Relaxed crystal structures

CdZn2As2 (P42/nmc), relaxed in r2SCAN+rVV10:
{"group": "P4_2/nmc", "origin": 1, "cell": {"a": 8.53, "c": 11.997}, "sites": [["Cd", "8g", 0, 0.2114, 0.1035], ["Zn", "8g", 0, 0.2749, 0.381], ["Zn", "8g", 0, 0.255, 0.6463], ["As", "4c", 0, 0, 0.2622], ["As", "4d", 0, 0.5, 0.2528], ["As", "8f", 0.2669, 0.2669, 0]]}

ZnTeO3 (Pbca), relaxed in r2SCAN+rVV10:
{"group": "Pbca", "cell": {"a": 7.253, "b": 6.297, "c": 12.298}, "sites": [["Zn", "8c", 0.1097, 0.1228, 0.4098], ["Te", "8c", 0.0661, 0.0899, 0.1438], ["O", "8c", 0.0392, 0.3455, 0.0657], ["O", "8c", 0.8449, 0.9682, 0.0888], ["O", "8c", 0.9702, 0.1962, 0.2749]]}

CdZnI4 (I41cd), relaxed in r2SCAN+rVV10:
{"group": "I4_1cd", "cell": {"a": 12.298, "c": 24.514}, "sites": [["Cd", "16b", 0.1261, 0.121, 0.064], ["Zn", "16b", 0.1195, 0.8759, 0.9402], ["I", "8a", 0, 0, 0.1363], ["I", "8a", 0, 0, 0.8769], ["I", "16b", 0.2574, 0.9879, 0.9993], ["I", "16b", 0.9962, 0.2573, 0.9994], ["I", "16b", 0.2602, 0.2519, 0.1292]]}

CdZnBr4 (I41cd), relaxed in r2SCAN+rVV10:
{"group": "I4_1cd", "cell": {"a": 11.336, "c": 22.877}, "sites": [["Cd", "16b", 0.1267, 0.1257, 0.064], ["Zn", "16b", 0.1225, 0.8763, 0.9399], ["Br", "8a", 0, 0, 0.1354], ["Br", "8a", 0, 0, 0.878], ["Br", "16b", 0.2581, 0.9896, 0.9987], ["Br", "16b", 0.9927, 0.2582, 0.998], ["Br", "16b", 0.2631, 0.256, 0.1292]]}

Cd3Zn5Br16 (C2), relaxed in r2SCAN+rVV10:
{"group": "I2", "cell": {"a": 11.255, "b": 22.585, "c": 11.366, "beta": 90.27}, "sites": [["Cd", "4c", 0.1219, 0.064, 0.131], ["Cd", "4c", 0.6262, 0.3144, 0.8734], ["Cd", "4c", 0.8735, 0.5654, 0.1254], ["Zn", "4c", 0.6235, 0.814, 0.1168], ["Zn", "4c", 0.8702, 0.9376, 0.1166], ["Zn", "4c", 0.6253, 0.1907, 0.1234], ["Zn", "4c", 0.1224, 0.44, 0.1243], ["Zn", "4c", 0.6171, 0.6927, 0.879], ["Br", "2a", 0, 0.1367, 0], ["Br", "2a", 0, 0.8754, 0], ["Br", "2a", 0, 0.6379, 0], ["Br", "2a", 0, 0.3775, 0], ["Br", "2b", 0.5, 0.3862, 0], ["Br", "2b", 0.5, 0.1287, 0], ["Br", "2b", 0.5, 0.8785, 0], ["Br", "2b", 0.5, 0.6268, 0], ["Br", "4c", 0.9834, 0.9961, 0.256], ["Br", "4c", 0.2603, 0.999, 0.9986], ["Br", "4c", 0.2517, 0.1329, 0.2642], ["Br", "4c", 0.7609, 0.2498, 0.0093], ["Br", "4c", 0.4904, 0.2486, 0.7407], ["Br", "4c", 0.7621, 0.3796, 0.7417], ["Br", "4c", 0.0098, 0.5, 0.2591], ["Br", "4c", 0.7414, 0.4982, 0.9911], ["Br", "4c", 0.7408, 0.629, 0.2633], ["Br", "4c", 0.7502, 0.7529, 0.9965], ["Br", "4c", 0.5046, 0.7536, 0.2475], ["Br", "4c", 0.7485, 0.8751, 0.2415]]}

Cd3Zn5Br16 (C2), relaxed in r2SCAN:
{"group": "I2", "cell": {"a": 11.711, "b": 22.577, "c": 11.87, "beta": 90.59}, "sites": [["Cd", "4c", 0.1122, 0.064, 0.1318], ["Cd", "4c", 0.626, 0.3143, 0.8833], ["Cd", "4c", 0.8829, 0.5654, 0.1252], ["Zn", "4c", 0.6242, 0.8137, 0.1074], ["Zn", "4c", 0.871, 0.9368, 0.1068], ["Zn", "4c", 0.6164, 0.1893, 0.1235], ["Zn", "4c", 0.1229, 0.4391, 0.1155], ["Zn", "4c", 0.6083, 0.6923, 0.8798], ["Br", "2a", 0, 0.1366, 0], ["Br", "2a", 0, 0.8747, 0], ["Br", "2a", 0, 0.6379, 0], ["Br", "2a", 0, 0.3769, 0], ["Br", "2b", 0.5, 0.3865, 0], ["Br", "2b", 0.5, 0.1275, 0], ["Br", "2b", 0.5, 0.8783, 0], ["Br", "2b", 0.5, 0.6267, 0], ["Br", "4c", 0.9762, 0.9946, 0.2457], ["Br", "4c", 0.2497, 0.9982, 1.0102], ["Br", "4c", 0.2338, 0.1323, 0.2655], ["Br", "4c", 0.7503, 0.2485, 0.0184], ["Br", "4c", 0.4991, 0.2477, 0.751], ["Br", "4c", 0.7633, 0.3773, 0.7593], ["Br", "4c", 0.0185, 0.4989, 0.2483], ["Br", "4c", 0.7509, 0.4976, 0.9998], ["Br", "4c", 0.758, 0.6268, 0.2642], ["Br", "4c", 0.7416, 0.752, 0.9891], ["Br", "4c", 0.5147, 0.7531, 0.2368], ["Br", "4c", 0.7496, 0.8746, 0.2231]]}

CdZn2I6 (Fdd2), relaxed in r2SCAN+rVV10:
{"group": "Fdd2", "cell": {"a": 13.89, "b": 26.788, "c": 8.107}, "sites": [["Cd", "8a", 0, 0, 0], ["Zn", "16b", 0.109, 0.1409, 0.0004], ["I", "16b", 0.0401, 0.0796, 0.2195], ["I", "16b", 0.174, 0.9832, 0.8339], ["I", "16b", 0.0433, 0.1236, 0.7034]]}

CdZn2I6 (Pc), relaxed in r2SCAN+rVV10:
{"group": "Pc", "cell": {"a": 8.096, "b": 26.782, "c": 8.065, "beta": 119.1}, "sites": [["Cd", "2a", 0, 0.8745, 0], ["Cd", "2a", 0.4047, 0.2381, 0.7847], ["Zn", "2a", 0.5323, 0.3794, 0.0113], ["Zn", "2a", 0.11, 0.0144, 0.2224], ["Zn", "2a", 0.91, 0.7336, 0.7563], ["Zn", "2a", 0.6832, 0.516, 0.2532], ["I", "2a", 0.8213, 0.954, 0.0838], ["I", "2a", 0.7504, 0.7919, 0.8976], ["I", "2a", 0.3209, 0.858, 0.3533], ["I", "2a", 0.9976, 0.8931, 0.6572], ["I", "2a", 0.3395, 0.9978, 0.086], ["I", "2a", 0.2707, 0.7491, 0.8952], ["I", "2a", 0.3912, 0.4568, 0.1004], ["I", "2a", 0.2659, 0.3122, 0.9269], ["I", "2a", 0.8511, 0.3588, 0.316], ["I", "2a", 0.5601, 0.3921, 0.7039], ["I", "2a", 0.9094, 0.505, 0.1098], ["I", "2a", 0.7902, 0.2471, 0.8997]]}

CdTeO3 (Pbca), relaxed in r2SCAN+rVV10:
{"group": "Pbca", "cell": {"a": 7.452, "b": 6.6, "c": 13.185}, "sites": [["Cd", "8c", 0.1058, 0.1322, 0.4009], ["Te", "8c", 0.0671, 0.1072, 0.1439], ["O", "8c", 0.0485, 0.3461, 0.0679], ["O", "8c", 0.8642, 0.9763, 0.0878], ["O", "8c", 0.9551, 0.2106, 0.26]]}

Cd3Zn5Br16 (P21/m), relaxed in r2SCAN+rVV10:
{"group": "P2_1/m", "cell": {"a": 19.745, "b": 3.916, "c": 18.415, "beta": 85.93}, "sites": [["Cd", "2e", 0.0827, 0.25, 0.0112], ["Cd", "2e", 0.4171, 0.25, 0.0085], ["Cd", "2e", 0.752, 0.25, -0.0231], ["Zn", "2e", 0.0402, 0.25, 0.6538], ["Zn", "2e", 0.2391, 0.25, 0.6565], ["Zn", "2e", 0.4401, 0.25, 0.6527], ["Zn", "2e", 0.6395, 0.25, 0.6497], ["Zn", "2e", 0.8403, 0.25, 0.6451], ["Br", "2e", 0.1838, 0.25, 0.1089], ["Br", "2e", 0.5291, 0.25, 0.0864], ["Br", "2e", 0.853, 0.25, 0.0733], ["Br", "2e", 0.9859, 0.25, 0.9088], ["Br", "2e", 0.3053, 0.25, 0.9313], ["Br", "2e", 0.6395, 0.25, 0.8989], ["Br", "2e", 0.1335, 0.25, 0.7338], ["Br", "2e", 0.3359, 0.25, 0.7316], ["Br", "2e", 0.5357, 0.25, 0.7293], ["Br", "2e", 0.7365, 0.25, 0.7241], ["Br", "2e", 0.9321, 0.25, 0.726], ["Br", "2e", 0.1545, 0.25, 0.4327], ["Br", "2e", 0.3558, 0.25, 0.4285], ["Br", "2e", 0.5551, 0.25, 0.4253], ["Br", "2e", 0.7555, 0.25, 0.4216], ["Br", "2e", 0.954, 0.25, 0.4243]]}

Cd3Zn5Br16 (P2/m), relaxed in r2SCAN+rVV10:
{"group": "P2/m", "cell": {"a": 13.287, "b": 7.639, "c": 6.236, "beta": 89.74}, "sites": [["Cd", "1a", 0, 0, 0], ["Cd", "1b", 0, 0.5, 0], ["Cd", "1e", 0.5, 0.5, 0], ["Zn", "1d", 0.5, 0, 0], ["Zn", "4o", 0.253, 0.2485, 0.0018], ["Br", "2m", 0.3361, 0, 0.2343], ["Br", "2n", 0.3276, 0.5, 0.2426], ["Br", "2m", 0.825, 0, 0.2381], ["Br", "2n", 0.8234, 0.5, 0.2372], ["Br", "4o", 0.5856, 0.2389, 0.2412], ["Br", "4o", 0.0924, 0.2493, 0.2501]]}
